Relaxed structures: P63/mmc MoSe2(0001) on P63/mmc GaSe(0001)

4 cells of MoSe2(0001) on 3 of GaSe(0001), with [2-1-10] along [1-100]; the film is strained by −1.7% and −1.7% in the plane and +1.2% along its normal. The learned potential PET-MAD placed the film on the substrate, for up to three pairs of terminations. DFT then relaxed up to 6 Å on each side of the interface, with the rest of the substrate held and the rest of the film rigid, and the same atoms of each slab alone.

The interface (18 Ga, 16 Mo and 50 Se atoms), relaxed in r2SCAN+rVV10:
84
Lattice="0 6.5082 0 -5.6362 -3.2541 0 0 0 60.48" pbc="T T F"
Se -1.88 -1.081 6.504
Se -3.759 2.173 6.504
Se -0.001 2.173 6.504
Ga -3.76 -2.167 7.667
Ga -1.881 1.087 7.667
Ga -0.002 4.341 7.667
Ga -5.635 1.085 10.108
Ga -1.878 1.085 10.108
Ga -3.756 4.339 10.108
Se -1.879 -1.085 11.269
Se -3.757 2.169 11.269
Se 0 2.169 11.269
Se -3.757 -2.169 14.529
Se -1.879 1.085 14.529
Se 0 4.339 14.529
Ga -1.879 -1.085 15.688
Ga -3.757 2.169 15.688
Ga 0 2.169 15.688
Ga -1.879 -1.085 18.121
Ga -3.757 2.169 18.121
Ga 0 2.169 18.121
Se -3.757 -2.169 19.281
Se -1.879 1.085 19.281
Se 0 4.339 19.281
Se -1.879 -1.085 22.54
Se -3.757 2.169 22.54
Se 0 2.169 22.54
Ga -3.757 -2.169 23.696
Ga -1.88 1.086 23.695
Ga 0 4.337 23.695
Ga -5.634 1.079 26.124
Ga -1.878 1.084 26.124
Ga -3.754 4.335 26.126
Se -5.634 -1.094 27.28
Se -3.761 2.166 27.281
Se -1.872 5.425 27.277
Se -5.564 0.044 30.767
Se -2.737 1.655 30.767
Se -5.565 3.287 30.758
Se -2.756 4.909 30.768
Mo -4.631 -1.591 32.439
Mo -1.806 0.027 32.439
Mo -4.62 1.664 32.439
Mo -1.806 3.288 32.441
Se -5.564 0.038 34.115
Se -2.743 1.658 34.115
Se -5.565 3.287 34.114
Se -2.751 4.913 34.115
Se -4.625 -1.592 37.354
Se -1.807 0.035 37.354
Se -4.625 1.662 37.354
Se -1.807 3.289 37.354
Mo -5.563 0.034 39.032
Mo -2.745 1.661 39.032
Mo -5.563 3.288 39.032
Mo -2.745 4.915 39.032
Se -4.624 -1.593 40.71
Se -1.806 0.034 40.71
Se -4.624 1.661 40.71
Se -1.806 3.288 40.71
Se -5.564 0.029 43.999
Se -2.746 1.656 43.999
Se -5.564 3.283 43.999
Se -2.746 4.91 43.999
Mo -4.626 -1.598 45.675
Mo -1.808 0.029 45.675
Mo -4.626 1.656 45.675
Mo -1.808 3.283 45.675
Se -5.563 0.029 47.352
Se -2.745 1.656 47.352
Se -5.563 3.283 47.352
Se -2.745 4.91 47.352
Se -4.625 -1.596 50.63
Se -1.806 0.031 50.63
Se -4.625 1.658 50.63
Se -1.806 3.285 50.63
Mo -5.562 0.031 52.298
Mo -2.744 1.658 52.298
Mo -5.562 3.285 52.298
Mo -2.744 4.912 52.298
Se -4.622 -1.596 53.972
Se -1.804 0.031 53.972
Se -4.622 1.658 53.972
Se -1.804 3.285 53.972

The strained slab of P63/mmc MoSe2(0001) alone (16 Mo and 32 Se atoms), relaxed in r2SCAN+rVV10:
48
Lattice="0 6.5082 0 -5.6362 -3.2541 0 0 0 38.4" pbc="T T F"
Se -5.562 0.033 7.584
Se -2.744 1.66 7.584
Se -5.562 3.287 7.584
Se -2.744 4.914 7.584
Mo -4.622 -1.594 9.258
Mo -1.804 0.033 9.258
Mo -4.622 1.66 9.258
Mo -1.804 3.287 9.258
Se -5.562 0.033 10.935
Se -2.744 1.66 10.935
Se -5.562 3.287 10.935
Se -2.744 4.914 10.935
Se -4.627 -1.595 14.203
Se -1.809 0.032 14.203
Se -4.627 1.659 14.203
Se -1.809 3.286 14.203
Mo -5.565 0.031 15.88
Mo -2.747 1.658 15.88
Mo -5.565 3.285 15.88
Mo -2.747 4.912 15.88
Se -4.627 -1.596 17.558
Se -1.808 0.031 17.558
Se -4.627 1.658 17.558
Se -1.808 3.285 17.558
Se -5.566 0.026 20.847
Se -2.748 1.653 20.847
Se -5.566 3.28 20.847
Se -2.748 4.907 20.847
Mo -4.628 -1.601 22.523
Mo -1.81 0.026 22.523
Mo -4.628 1.653 22.523
Mo -1.81 3.28 22.523
Se -5.566 0.026 24.2
Se -2.748 1.653 24.2
Se -5.566 3.28 24.2
Se -2.748 4.907 24.2
Se -4.627 -1.599 27.478
Se -1.809 0.028 27.478
Se -4.627 1.655 27.478
Se -1.809 3.282 27.478
Mo -5.565 0.028 29.146
Mo -2.747 1.655 29.146
Mo -5.565 3.282 29.146
Mo -2.747 4.909 29.146
Se -4.624 -1.599 30.82
Se -1.806 0.028 30.82
Se -4.624 1.655 30.82
Se -1.806 3.282 30.82
